Relaxed structures from a DFT study of C on P's site at the intrinsic stacking fault on (111) in InP (F-43m)

They can include metastable forms, forms that only their symmetry keeps from distorting, and reference structures, such as a clean host or a free molecule. Many lattices were held, and may come from another functional. Learned potentials proposed many of the starting structures, and made any amorphous part.

A periodic cell with the fault and a point defect at one site (1 C, 96 In and 95 P atoms, charge -1), relaxed in r2SCAN:
192
Lattice="12.6145 -7.283 0 0 14.566 0 0 0 27.4822" pbc="T T T"
In 6.312 -3.643 -0.003
In 10.512 -3.64 -0.002
In 4.205 0.002 -0.002
In 2.103 3.643 -0.002
In 10.512 3.643 -0.002
In 0 7.29 -0.003
In 8.409 7.284 -0.002
In 2.103 10.926 -0.003
P 6.316 -3.647 2.575
P 10.514 -3.642 2.574
P 0 0 2.572
P 4.204 -0.001 2.574
P 8.41 0 2.566
P 2.102 3.641 2.574
P 6.3 3.636 2.575
P 10.512 3.643 2.574
P 0 7.292 2.575
P 4.205 7.283 2.566
P 8.411 7.282 2.574
P 2.103 10.926 2.574
In 2.101 -1.213 3.444
In 6.309 -1.216 3.434
In 10.514 -1.212 3.434
In 0.001 2.425 3.444
In 8.408 2.427 3.434
In 2.102 6.071 3.434
In 6.306 6.067 3.434
In 10.515 6.07 3.444
In 4.208 9.71 3.434
In 8.418 -4.86 3.452
In 4.198 2.423 3.452
In 0.001 9.719 3.452
P 8.429 -4.867 6.029
P 2.1 -1.213 6.017
P 6.311 -1.218 6.006
P 10.514 -1.211 6.007
P 0.001 2.423 6.017
P 4.187 2.416 6.029
P 8.406 2.426 6.006
P 2.102 6.072 6.006
P 6.305 6.065 6.007
P 10.515 6.07 6.017
P 0.001 9.731 6.029
P 4.21 9.709 6.007
In 10.533 -6.082 6.923
In 4.205 -2.428 6.873
In 8.415 -2.431 6.873
In 2.083 1.201 6.924
In 6.304 1.21 6.874
In 10.513 1.218 6.873
In 0.001 4.854 6.873
In 4.201 4.852 6.874
In 8.411 4.854 6.873
In 2.103 8.501 6.873
In 6.313 8.493 6.873
In 0.001 12.161 6.924
P 4.204 -2.428 9.44
P 8.419 -2.43 9.444
P 6.303 1.206 9.444
P 10.51 1.22 9.444
P 0.001 4.852 9.44
P 4.197 4.853 9.444
P 8.412 4.855 9.44
P 2.106 8.503 9.444
P 6.313 8.489 9.444
P 10.563 -6.1 9.494
P 2.053 1.184 9.494
P 0.001 12.195 9.494
In 10.517 -3.659 10.315
In 6.309 -3.643 10.295
In 4.19 0.004 10.315
In 8.411 -0.001 10.311
In 2.099 3.624 10.315
In 6.307 3.64 10.295
In 10.525 3.652 10.315
In 0.001 7.282 10.295
In 4.206 7.282 10.311
In 8.427 7.287 10.315
In 2.091 10.935 10.315
In 0.001 -0.001 10.634
P 10.538 -3.713 12.888
P 6.316 -3.648 12.873
C 0 -0.002 12.88
P 4.131 0.011 12.888
P 8.41 -0.001 12.891
P 2.077 3.57 12.888
P 6.299 3.635 12.873
P 10.56 3.698 12.889
P 0 7.292 12.873
P 4.205 7.282 12.891
P 8.484 7.294 12.888
P 2.055 10.981 12.888
In 1.833 1.057 13.625
In 10.782 8.34 13.625
In 0 12.449 13.625
In 8.444 -2.458 13.72
In 4.201 -2.427 13.703
In 6.265 1.198 13.721
In 10.521 1.257 13.72
In 0 4.85 13.703
In 4.171 4.824 13.721
In 8.413 4.856 13.703
In 2.094 8.54 13.721
In 6.35 8.481 13.72
P 10.545 -6.089 16.247
P 2.07 1.194 16.246
P 0 12.176 16.247
P 4.209 -2.43 16.295
P 8.418 -2.434 16.307
P 6.298 1.209 16.307
P 10.513 1.224 16.307
P 4.196 4.849 16.307
P 0 4.859 16.295
P 8.406 4.852 16.295
P 2.102 8.506 16.307
P 6.317 8.492 16.307
In 10.524 -3.672 17.128
In 4.173 0.005 17.128
In 8.411 0 17.148
In 2.091 3.611 17.128
In 10.533 3.666 17.128
In 4.205 7.282 17.148
In 8.442 7.288 17.128
In 2.082 10.949 17.128
In 6.308 -3.642 17.152
In 0 0 17.193
In 6.307 3.64 17.152
In 0 7.283 17.152
P 6.308 -3.642 19.735
P 10.515 -3.648 19.72
P 4.198 0.001 19.719
P 8.41 0 19.733
P 2.1 3.635 19.72
P 6.307 3.641 19.735
P 10.517 3.647 19.72
P 0 7.284 19.735
P 4.205 7.283 19.732
P 8.417 7.284 19.72
P 2.098 10.93 19.72
P 0 0 19.768
In 8.414 -4.858 20.586
In 2.107 -1.216 20.6
In 6.301 -1.21 20.583
In 10.512 -1.221 20.583
In 0 2.432 20.6
In 4.201 2.425 20.586
In 8.416 2.431 20.583
In 2.103 6.062 20.583
In 6.314 6.073 20.583
In 10.508 6.067 20.6
In 0 9.715 20.586
In 4.199 9.714 20.583
P 8.411 -4.856 23.17
P 2.106 -1.215 23.181
P 6.306 -1.213 23.168
P 10.512 -1.215 23.168
P 0 2.432 23.181
P 4.204 2.427 23.169
P 8.411 2.429 23.168
P 2.103 6.068 23.168
P 6.309 6.07 23.168
P 10.509 6.068 23.181
P 0 9.713 23.17
P 4.204 9.712 23.168
In 10.512 -6.068 24.037
In 4.208 -2.429 24.039
In 8.409 -2.427 24.029
In 2.103 1.215 24.036
In 6.308 1.215 24.029
In 10.513 1.214 24.029
In 0 4.86 24.039
In 4.206 4.856 24.029
In 8.407 4.854 24.039
In 2.102 8.497 24.029
In 6.307 8.498 24.029
In 0 12.139 24.036
P 10.512 -6.068 26.616
P 4.208 -2.428 26.619
P 8.41 -2.427 26.61
P 2.103 1.215 26.616
P 6.307 1.214 26.61
P 10.512 1.216 26.61
P 0 4.86 26.619
P 4.204 4.856 26.61
P 8.407 4.855 26.619
P 2.103 8.499 26.61
P 6.308 8.497 26.61
P 0 12.139 26.615
In 0 0.001 27.479
In 8.41 0.001 27.473
In 6.303 3.64 27.479
In 4.205 7.284 27.473

A periodic cell with the fault and a point defect at one site (1 C, 96 In and 95 P atoms, charge -1), relaxed in r2SCAN:
192
Lattice="12.6145 -7.283 0 0 14.566 0 0 0 27.4822" pbc="T T T"
P 6.308 -3.642 2.567
P 10.51 -3.641 2.561
P 0 0 2.565
P 4.205 0 2.565
P 8.411 -0.001 2.566
P 2.102 3.642 2.565
P 6.308 3.642 2.558
P 10.51 3.641 2.566
P 0 7.284 2.567
P 4.204 7.284 2.566
P 8.408 7.281 2.566
P 2.102 10.923 2.561
In 8.411 -4.857 3.431
In 12.613 -4.855 3.427
In 6.307 -1.214 3.429
In 10.514 -1.216 3.431
In 4.206 2.429 3.426
In 8.407 2.427 3.43
In 2.102 6.069 3.429
In 6.305 6.067 3.43
In 10.512 6.069 3.429
In 0 9.712 3.431
In 4.204 9.713 3.431
In 2.102 13.35 3.427
P 8.413 -4.858 6.008
P 2.102 -1.215 6.003
P 6.307 -1.214 6.005
P 10.516 -1.217 6.008
P -0.001 2.428 6.003
P 4.205 2.428 6.003
P 8.404 2.425 6.007
P 2.102 6.069 6.005
P 6.302 6.066 6.007
P 10.512 6.069 6.005
P 0 9.715 6.008
P 4.205 9.715 6.008
In 10.517 -6.072 6.879
In 4.204 -2.422 6.879
In 8.41 -2.428 6.869
In 2.102 1.214 6.866
In 6.302 1.211 6.879
In 10.511 1.214 6.868
In 0.005 4.852 6.879
In 4.199 4.852 6.879
In 8.409 4.855 6.869
In 2.102 8.497 6.869
In 6.307 8.496 6.868
In 0 12.144 6.879
P 8.409 -2.427 9.441
P 2.102 1.214 9.436
P 10.511 1.214 9.441
P 8.411 4.856 9.441
P 2.102 8.495 9.441
P 6.307 8.496 9.441
P 10.524 -6.075 9.453
P 4.202 -2.414 9.453
P 6.294 1.208 9.453
P 0.011 4.846 9.453
P 4.193 4.846 9.453
P 0.002 12.152 9.453
In 6.303 -3.64 10.31
In 10.512 -3.642 10.311
In 8.405 0.003 10.311
In 6.307 3.641 10.311
In 10.516 3.644 10.312
In -0.001 7.278 10.31
In 4.205 7.278 10.312
In 8.413 7.285 10.312
In 2.102 10.924 10.311
In 0.019 0.011 10.356
In 4.185 0.011 10.357
In 2.102 3.618 10.357
P 10.514 -3.642 12.884
P 0.049 0.028 12.933
P 4.156 0.028 12.934
P 8.404 0.004 12.888
P 12.613 -0.007 12.887
P 2.103 3.585 12.934
P 6.306 3.641 12.884
P 10.519 3.644 12.888
P 4.206 7.276 12.888
P 8.415 7.288 12.888
P 2.102 10.926 12.884
P 6.301 10.927 12.887
In 8.41 -2.428 13.742
In 10.512 1.214 13.75
In 8.409 4.855 13.742
In 2.102 8.497 13.742
In 6.307 8.497 13.75
In 10.528 -6.074 13.756
In 4.2 -2.412 13.756
In 6.292 1.21 13.756
In 0.011 4.844 13.756
In 4.194 4.844 13.756
In 0.004 12.155 13.756
In 2.102 1.214 14.067
P 10.586 -6.081 16.33
P 4.178 -2.357 16.33
P 8.402 -2.423 16.321
C 2.103 1.214 16.314
P 6.234 1.203 16.33
P 10.513 1.214 16.329
P 0.048 4.797 16.33
P 4.159 4.798 16.33
P 8.418 4.86 16.321
P 2.103 8.488 16.322
P 6.308 8.498 16.33
P 0.027 12.208 16.33
In 10.518 -3.644 17.147
In 0.271 0.156 17.056
In 3.936 0.157 17.056
In 2.104 3.33 17.056
In 6.303 3.639 17.149
In 2.103 10.931 17.147
In 6.272 -3.613 17.158
In 8.369 0.018 17.157
In 10.549 3.669 17.157
In 0.007 7.238 17.158
In 4.2 7.239 17.158
In 8.452 7.301 17.157
P 6.302 -3.638 19.738
P 10.521 -3.646 19.735
P 0.028 0.016 19.668
P 4.179 0.016 19.669
P 8.404 0.004 19.737
P 2.103 3.611 19.669
P 6.301 3.638 19.736
P 10.519 3.645 19.737
P 0 7.277 19.738
P 4.206 7.276 19.738
P 8.416 7.287 19.737
P 2.103 10.934 19.735
In 10.548 6.09 20.549
In 8.413 -4.848 20.585
In 2.103 -1.19 20.583
In 6.273 -1.193 20.551
In 10.508 -1.219 20.585
In 0.021 2.417 20.583
In 4.186 2.417 20.583
In 8.408 2.435 20.586
In 2.103 6.029 20.551
In 6.313 6.064 20.586
In 0.009 9.71 20.585
In 4.198 9.709 20.585
P 6.298 -1.209 23.145
P 2.102 6.058 23.145
P 10.523 6.075 23.143
P 8.409 -4.854 23.17
P 2.103 -1.213 23.169
P 10.51 -1.214 23.169
P 0.001 2.428 23.169
P 4.204 2.427 23.169
P 8.412 2.429 23.17
P 6.31 6.07 23.17
P 0.001 9.709 23.17
P 4.204 9.709 23.169
In 10.514 -6.07 24.022
In 4.205 -2.426 24.023
In 8.4 -2.422 24.015
In 2.103 1.214 24.028
In 6.306 1.213 24.022
In 10.513 1.214 24.026
In 0.002 4.855 24.023
In 4.204 4.855 24.022
In 8.422 4.862 24.014
In 2.103 8.485 24.015
In 6.308 8.497 24.026
In 0 12.141 24.022
P 10.512 -6.07 26.605
P 4.206 -2.428 26.606
P 8.406 -2.426 26.6
P 2.102 1.214 26.61
P 6.308 1.213 26.605
P 10.512 1.214 26.609
P 0 4.856 26.606
P 4.205 4.856 26.605
P 8.414 4.858 26.599
P 2.102 8.492 26.6
P 6.307 8.497 26.609
P -0.001 12.138 26.605
In 6.308 -3.641 27.469
In 10.51 -3.64 27.462
In 0 0 27.469
In 4.206 0 27.468
In 8.41 0 27.469
In 2.103 3.642 27.468
In 6.311 3.643 27.459
In 10.512 3.642 27.469
In 0.001 7.283 27.469
In 4.205 7.283 27.469
In 8.41 7.283 27.469
In 2.102 10.921 27.462

A periodic cell with the fault and a point defect at one site (1 C, 96 In and 95 P atoms, charge -1), relaxed in r2SCAN:
192
Lattice="12.6145 -7.283 0 0 14.566 0 0 0 27.4822" pbc="T T T"
In 6.309 -3.641 0.002
In 10.519 -3.645 0.019
In 0.002 0.001 0.009
In 4.203 0.001 0.009
In 8.41 0 0.002
In 2.102 3.64 0.009
In 6.3 3.637 0.02
In 10.511 3.642 0.002
In 0.001 7.284 0.002
In 4.205 7.284 0.002
In 8.409 7.282 0.002
In 2.102 10.932 0.02
P 10.53 -3.652 2.596
P 6.31 -3.641 2.575
P 0.003 0.002 2.582
P 4.202 0.002 2.582
P 8.411 -0.003 2.575
P 2.102 3.638 2.582
P 6.289 3.631 2.596
P 10.509 3.642 2.575
P 0.001 7.285 2.575
P 4.203 7.286 2.575
P 8.408 7.281 2.575
P 2.102 10.946 2.596
In 8.413 -4.856 3.441
In 6.305 -1.213 3.444
In 10.515 -1.216 3.441
In 8.406 2.426 3.442
In 2.102 6.067 3.444
In 6.304 6.067 3.442
In 10.515 6.071 3.444
In 0 9.714 3.441
In 4.205 9.715 3.442
In 2.102 -1.19 3.489
In 0.021 2.416 3.488
In 4.184 2.416 3.488
P 8.412 -4.857 6.012
P 6.296 -1.208 6.012
P 10.515 -1.215 6.012
P 8.407 2.426 6.013
P 2.102 6.057 6.012
P 6.304 6.068 6.012
P 10.523 6.075 6.012
P -0.001 9.714 6.012
P 4.205 9.714 6.012
P 2.102 -1.153 6.061
P 0.052 2.397 6.06
P 4.152 2.397 6.06
In 10.529 -6.054 6.878
In 8.401 -2.423 6.859
In 12.609 -2.449 6.878
In 6.291 1.229 6.878
In 10.512 1.214 6.875
In 4.209 4.834 6.877
In 8.419 4.861 6.859
In 2.102 8.487 6.859
In 6.308 8.497 6.875
In 0.021 12.145 6.879
In 4.184 12.145 6.878
In 2.102 1.214 7.2
P 10.587 -6.084 9.446
P 4.182 -2.356 9.446
P 8.404 -2.423 9.432
C 2.103 1.214 9.441
P 6.234 1.199 9.445
P 10.512 1.214 9.449
P 0.051 4.799 9.446
P 4.155 4.799 9.445
P 8.417 4.86 9.432
P 2.103 8.489 9.431
P 6.308 8.497 9.448
P 0.025 12.21 9.446
In 0.271 0.156 10.185
In 3.936 0.156 10.185
In 2.103 3.331 10.185
In 6.275 -3.612 10.279
In 10.52 -3.645 10.261
In 8.368 0.014 10.279
In 6.301 3.638 10.259
In 10.546 3.672 10.28
In 0.01 7.241 10.279
In 4.196 7.24 10.279
In 8.453 7.297 10.28
In 2.104 10.933 10.261
P 0.034 0.019 12.806
P 4.172 0.019 12.806
P 2.103 3.603 12.806
P 6.3 -3.636 12.865
P 10.51 -3.64 12.853
P 8.401 0.004 12.865
P 6.31 3.643 12.852
P 10.521 3.647 12.866
P 0.001 7.274 12.864
P 4.205 7.273 12.865
P 8.419 7.288 12.865
P 2.103 10.921 12.854
In 10.544 -6.075 13.691
In 4.195 -2.397 13.69
In 8.41 -2.428 13.713
In 6.276 1.208 13.69
In 10.512 1.214 13.712
In 0.022 4.831 13.69
In 4.184 4.831 13.69
In 8.41 4.855 13.713
In 2.102 8.496 13.713
In 6.307 8.497 13.712
In 0.011 12.169 13.691
In 2.103 1.214 13.758
P 10.519 -6.072 16.288
P 4.205 -2.421 16.288
P 8.412 -2.429 16.302
P 2.103 1.214 16.338
P 6.301 1.211 16.287
P 10.512 1.214 16.302
P 0.007 4.852 16.287
P 4.2 4.851 16.287
P 8.409 4.855 16.302
P 2.102 8.499 16.302
P 6.307 8.496 16.302
P 0.001 12.146 16.288
In 10.519 -3.645 17.147
In 6.302 3.638 17.148
In 2.104 10.932 17.148
In 6.304 -3.639 17.151
In 4.21 -0.002 17.168
In 8.404 0.002 17.15
In 2.103 3.646 17.168
In 10.517 3.645 17.151
In 0.001 7.278 17.151
In 4.204 7.277 17.151
In 8.416 7.285 17.151
In 12.611 7.281 17.169
P 6.307 -3.64 19.735
P 10.513 -3.642 19.732
P 4.208 -0.002 19.748
P 8.408 0 19.734
P 2.103 3.645 19.748
P 6.306 3.641 19.732
P 10.513 3.643 19.735
P 0.001 7.282 19.735
P 4.204 7.282 19.735
P 8.411 7.283 19.735
P 12.612 7.281 19.75
P 2.102 10.926 19.732
In 8.41 -4.855 20.595
In 2.103 -1.215 20.602
In 6.311 -1.215 20.605
In 10.512 -1.214 20.595
In -0.001 2.429 20.602
In 4.207 2.429 20.602
In 8.409 2.428 20.595
In 2.103 6.073 20.605
In 6.308 6.069 20.595
In 10.509 6.067 20.606
In 0.001 9.711 20.595
In 4.204 9.711 20.595
P 8.411 -4.856 23.176
P 2.103 -1.215 23.181
P 6.31 -1.215 23.185
P 10.512 -1.215 23.176
P -0.001 2.428 23.181
P 4.205 2.428 23.181
P 8.409 2.427 23.176
P 2.103 6.073 23.185
P 6.307 6.069 23.176
P 10.508 6.067 23.185
P 0 9.712 23.176
P 4.204 9.711 23.176
In 10.512 -6.069 24.046
In 4.205 -2.428 24.046
In 8.414 -2.43 24.048
In 2.102 1.214 24.043
In 6.308 1.214 24.046
In 10.513 1.213 24.039
In 0 4.856 24.046
In 4.206 4.856 24.046
In 8.405 4.853 24.048
In 2.102 8.502 24.048
In 6.307 8.498 24.039
In 0 12.138 24.046
P 10.513 -6.069 26.623
P 4.205 -2.427 26.623
P 8.417 -2.431 26.625
P 2.102 1.214 26.619
P 6.306 1.214 26.622
P 10.512 1.214 26.616
P 0.001 4.855 26.622
P 4.204 4.855 26.623
P 8.402 4.851 26.625
P 2.103 8.505 26.625
P 6.308 8.497 26.616
P 0 12.139 26.623

A periodic cell with the fault and a point defect at one site (1 C, 96 In and 95 P atoms, charge -1), relaxed in r2SCAN:
192
Lattice="12.6145 -7.283 0 0 14.566 0 0 0 27.4822" pbc="T T T"
In 10.506 -3.662 0.012
In 4.189 0.017 0.011
In 8.41 0.001 0.007
In 2.108 3.621 0.012
In 10.534 3.648 0.011
In 4.205 7.284 0.007
In 8.425 7.3 0.011
In 2.081 10.931 0.011
In 0 0.001 0.325
P 10.561 -3.698 2.58
P 6.301 -3.637 2.57
C 0 -0.001 2.567
P 4.132 -0.013 2.579
P 8.41 0.001 2.58
P 2.053 3.585 2.58
P 6.313 3.646 2.57
P 10.537 3.712 2.579
P 0 7.276 2.571
P 4.204 7.284 2.581
P 8.482 7.27 2.579
P 2.078 10.995 2.579
In 1.834 -1.058 3.309
In 0 2.116 3.309
In 10.78 6.225 3.308
In 8.418 -4.859 3.398
In 10.52 -1.257 3.409
In 6.266 -1.197 3.409
In 4.197 2.424 3.398
In 8.444 2.457 3.409
In 2.095 6.026 3.409
In 6.349 6.085 3.409
In 0 9.721 3.398
In 4.171 9.74 3.409
P 2.076 -1.198 5.921
P 0 2.398 5.921
P 10.538 6.085 5.921
P 8.417 -4.859 5.986
P 6.302 -1.21 5.989
P 10.512 -1.219 5.989
P 4.198 2.424 5.986
P 8.415 2.432 5.989
P 2.102 6.064 5.989
P 6.313 6.073 5.989
P 0 9.72 5.986
P 4.2 9.715 5.989
In 10.531 -6.079 6.834
In 4.171 -2.407 6.802
In 8.406 -2.433 6.836
In 2.084 1.204 6.834
In 6.305 1.221 6.836
In 10.52 1.214 6.836
In 0 4.816 6.802
In 4.21 4.85 6.836
In 8.444 4.876 6.802
In 2.096 8.497 6.836
In 6.31 8.504 6.836
In 0 12.161 6.834
P 10.513 -6.069 9.418
P 4.195 -2.421 9.396
P 8.408 -2.427 9.42
P 2.102 1.214 9.418
P 6.309 1.216 9.419
P 10.513 1.213 9.419
P 0 4.845 9.396
P 4.207 4.856 9.419
P 8.42 4.862 9.395
P 2.102 8.496 9.419
P 6.306 8.499 9.419
P 0 12.14 9.418
In 6.297 -3.635 10.269
In 10.514 -3.642 10.277
In 0 0.001 10.282
In 4.204 0 10.276
In 8.41 0 10.279
In 2.101 3.641 10.277
In 6.318 3.648 10.269
In 10.513 3.644 10.276
In 0 7.272 10.269
In 4.205 7.283 10.279
In 8.411 7.283 10.276
In 2.102 10.927 10.276
P 6.304 -3.639 12.859
P 10.513 -3.64 12.865
P 0 0.001 12.869
P 4.205 0 12.865
P 8.41 0.001 12.867
P 2.102 3.643 12.865
P 6.311 3.644 12.859
P 10.511 3.642 12.865
P 0 7.28 12.859
P 4.205 7.284 12.867
P 8.409 7.283 12.865
P 2.104 10.925 12.865
In 10.511 -6.068 13.728
In 4.205 -2.427 13.733
In 8.408 -2.428 13.726
In 2.103 1.215 13.728
In 6.307 1.217 13.726
In 10.514 1.214 13.726
In 0 4.856 13.733
In 4.207 4.855 13.726
In 8.409 4.856 13.733
In 2.1 8.496 13.726
In 6.307 8.5 13.727
In 0 12.138 13.728
P 10.512 -6.068 16.314
P 4.207 -2.428 16.319
P 8.409 -2.428 16.312
P 2.103 1.215 16.314
P 6.307 1.216 16.313
P 10.513 1.215 16.312
P 0 4.859 16.318
P 4.205 4.855 16.312
P 8.408 4.855 16.319
P 2.101 8.498 16.312
P 6.308 8.499 16.313
P 0 12.139 16.314
In 6.31 -3.642 17.182
In 10.512 -3.641 17.178
In 0 0.001 17.176
In 4.205 0.002 17.178
In 8.41 0.001 17.174
In 2.103 3.642 17.178
In 6.304 3.641 17.182
In 10.513 3.642 17.178
In 0 7.288 17.182
In 4.205 7.284 17.174
In 8.41 7.285 17.178
In 2.102 10.925 17.178
P 8.41 0.001 19.75
P 4.205 7.284 19.75
P 6.314 -3.644 19.759
P 10.513 -3.641 19.755
P 0 0.001 19.751
P 4.204 0.001 19.755
P 2.101 3.642 19.754
P 6.301 3.639 19.759
P 10.512 3.644 19.755
P 0 7.292 19.759
P 8.411 7.284 19.755
P 2.102 10.927 19.755
In 8.417 -4.858 20.633
In 2.101 -1.212 20.623
In 6.308 -1.213 20.618
In 10.513 -1.212 20.618
In 0 2.427 20.623
In 4.198 2.425 20.633
In 8.408 2.429 20.618
In 2.102 6.071 20.618
In 6.307 6.07 20.618
In 10.514 6.071 20.624
In 0 9.721 20.633
In 4.206 9.712 20.618
P 8.427 -4.864 23.21
P 2.1 -1.211 23.196
P 6.308 -1.215 23.191
P 10.513 -1.211 23.191
P 0 2.426 23.196
P 4.187 2.419 23.21
P 8.407 2.429 23.191
P 2.101 6.072 23.191
P 6.306 6.068 23.191
P 10.514 6.072 23.196
P 0 9.732 23.21
P 4.207 9.712 23.191
In 10.532 -6.079 24.102
In 4.203 -2.425 24.061
In 8.411 -2.429 24.057
In 2.082 1.203 24.102
In 6.304 1.215 24.057
In 10.513 1.218 24.057
In 0 4.854 24.061
In 4.203 4.854 24.057
In 8.412 4.858 24.061
In 2.101 8.501 24.057
In 6.31 8.497 24.057
In 0 12.163 24.101
P 4.194 -2.421 26.629
P 8.411 -2.429 26.628
P 6.305 1.214 26.628
P 10.512 1.217 26.628
P 0 4.844 26.63
P 4.203 4.855 26.628
P 8.42 4.862 26.629
P 2.102 8.5 26.628
P 6.309 8.497 26.628
P 10.563 -6.098 26.674
P 2.051 1.185 26.674
P 0 12.198 26.673
In 6.298 -3.635 27.478
In 6.317 3.648 27.478
In 0 7.273 27.479

A periodic cell with the fault and a point defect at one site (1 C, 96 In and 95 P atoms, charge -1), relaxed in r2SCAN:
192
Lattice="12.6145 -7.283 0 0 14.566 0 0 0 27.4822" pbc="T T T"
P 0.027 0.015 2.487
P 4.178 0.015 2.488
P 2.102 3.61 2.487
P 6.301 -3.639 2.555
P 10.52 -3.646 2.552
P 8.404 0.003 2.556
P 6.299 3.637 2.553
P 10.518 3.645 2.556
P 0 7.275 2.555
P 4.205 7.276 2.555
P 8.416 7.286 2.556
P 2.102 10.932 2.552
In 8.412 -4.848 3.403
In 2.103 -1.193 3.401
In 6.273 -1.194 3.369
In 10.507 -1.22 3.403
In 0.019 2.416 3.401
In 4.186 2.416 3.401
In 8.408 2.435 3.403
In 2.103 6.029 3.368
In 6.313 6.063 3.403
In 10.547 6.089 3.37
In 0.008 9.708 3.403
In 4.197 9.708 3.403
P 8.408 -4.854 5.987
P 2.102 -1.214 5.986
P 6.298 -1.209 5.963
P 10.51 -1.214 5.987
P 0.001 2.426 5.986
P 4.204 2.426 5.987
P 8.411 2.428 5.987
P 2.103 6.057 5.962
P 6.309 6.068 5.987
P 10.521 6.073 5.964
P 0.001 9.707 5.987
P 4.204 9.708 5.987
In 10.513 -6.071 6.839
In 4.205 -2.427 6.839
In 8.4 -2.422 6.833
In 2.103 1.213 6.845
In 6.306 1.212 6.84
In 10.512 1.213 6.844
In 0.001 4.853 6.839
In 4.203 4.854 6.84
In 8.42 4.86 6.834
In 2.103 8.484 6.833
In 6.307 8.496 6.844
In 0 12.138 6.839
P 4.206 -2.428 9.422
P 8.406 -2.426 9.417
P 2.102 1.213 9.427
P 6.307 1.212 9.423
P 10.512 1.213 9.426
P 0.001 4.855 9.421
P 4.204 4.855 9.422
P 8.413 4.857 9.418
P 2.103 8.492 9.417
P 6.307 8.496 9.426
P 10.511 8.495 9.422
P -0.001 12.137 9.422
In 6.308 -3.641 10.289
In 10.51 -3.641 10.282
In 0 -0.001 10.288
In 4.205 -0.001 10.289
In 8.409 -0.001 10.29
In 2.102 3.641 10.289
In 6.31 3.642 10.284
In 10.512 3.641 10.29
In 0.001 7.282 10.289
In 4.204 7.282 10.29
In 8.41 7.282 10.29
In 2.102 10.921 10.282
P 6.308 -3.64 12.874
P 10.512 -3.641 12.869
P 0 0 12.873
P 4.205 0 12.874
P 8.409 -0.001 12.875
P 2.102 3.642 12.874
P 6.307 3.642 12.869
P 10.511 3.643 12.875
P 0.002 7.283 12.874
P 4.203 7.284 12.875
P 8.41 7.282 12.875
P 2.103 10.925 12.868
In 10.513 -6.068 13.74
In 4.204 -2.428 13.741
In 8.413 -2.429 13.744
In 2.102 1.214 13.739
In 6.307 1.215 13.74
In 10.513 1.214 13.738
In -0.001 4.855 13.741
In 4.205 4.855 13.74
In 8.407 4.854 13.744
In 2.102 8.5 13.744
In 6.307 8.498 13.738
In 0.002 12.138 13.74
P 10.514 -6.068 16.323
P 4.205 -2.425 16.323
P 8.417 -2.431 16.326
P 2.103 1.215 16.321
P 6.306 1.214 16.322
P 10.513 1.215 16.32
P 0.001 4.856 16.323
P 4.204 4.856 16.323
P 8.402 4.852 16.326
P 2.102 8.506 16.326
P 6.308 8.499 16.32
P 0.001 12.141 16.323
In 6.309 -3.639 17.186
In 10.52 -3.644 17.201
In 0.002 0.002 17.191
In 4.203 0.002 17.191
In 8.41 0 17.184
In 2.103 3.641 17.191
In 6.3 3.638 17.2
In 10.511 3.643 17.183
In 0.002 7.285 17.186
In 4.204 7.285 17.184
In 8.41 7.283 17.183
In 2.103 10.934 17.201
P 6.31 -3.639 19.758
P 10.53 -3.65 19.776
P 0.003 0.003 19.764
P 4.203 0.004 19.763
P 8.411 0 19.756
P 2.103 3.64 19.764
P 6.29 3.633 19.776
P 10.51 3.644 19.756
P 0.002 7.286 19.758
P 4.204 7.286 19.756
P 8.41 7.283 19.756
P 2.103 10.947 19.776
In 8.414 -4.854 20.622
In 6.306 -1.21 20.627
In 10.514 -1.214 20.622
In 8.407 2.429 20.622
In 2.104 6.069 20.627
In 6.306 6.069 20.622
In 10.515 6.073 20.627
In 0.001 9.716 20.622
In 4.205 9.715 20.622
In 2.103 -1.189 20.669
In 0.021 2.418 20.669
In 4.185 2.418 20.669
P 8.412 -4.855 23.193
P 2.103 -1.153 23.24
P 6.297 -1.206 23.196
P 10.514 -1.213 23.193
P 0.052 2.4 23.24
P 4.155 2.4 23.241
P 8.408 2.428 23.193
P 2.103 6.058 23.196
P 6.306 6.07 23.193
P 10.522 6.077 23.195
P 0.001 9.715 23.193
P 4.205 9.714 23.193
In 8.401 -2.421 24.044
In 8.418 4.862 24.045
In 2.103 8.488 24.044
In 10.528 -6.052 24.06
In 12.609 -2.447 24.06
In 6.293 1.231 24.061
In 10.513 1.216 24.055
In 4.212 4.836 24.061
In 6.308 8.498 24.055
In 0.021 12.145 24.059
In 4.184 12.145 24.06
In 2.103 1.216 24.374
P 10.585 -6.082 26.628
P 4.18 -2.357 26.628
P 8.403 -2.423 26.618
C 2.102 1.214 26.616
P 6.234 1.201 26.629
P 10.512 1.215 26.629
P 0.048 4.799 26.628
P 4.157 4.799 26.629
P 8.416 4.86 26.619
P 2.102 8.489 26.618
P 6.307 8.498 26.629
P 0.025 12.209 26.627
In 10.519 -3.645 27.445
In 0.269 0.155 27.357
In 3.935 0.156 27.357
In 2.103 3.33 27.357
In 6.3 3.638 27.448
In 2.103 10.933 27.445
In 6.273 -3.613 27.457
In 8.368 0.017 27.458
In 10.547 3.67 27.457
In 0.007 7.239 27.457
In 4.198 7.24 27.457
In 8.451 7.3 27.457
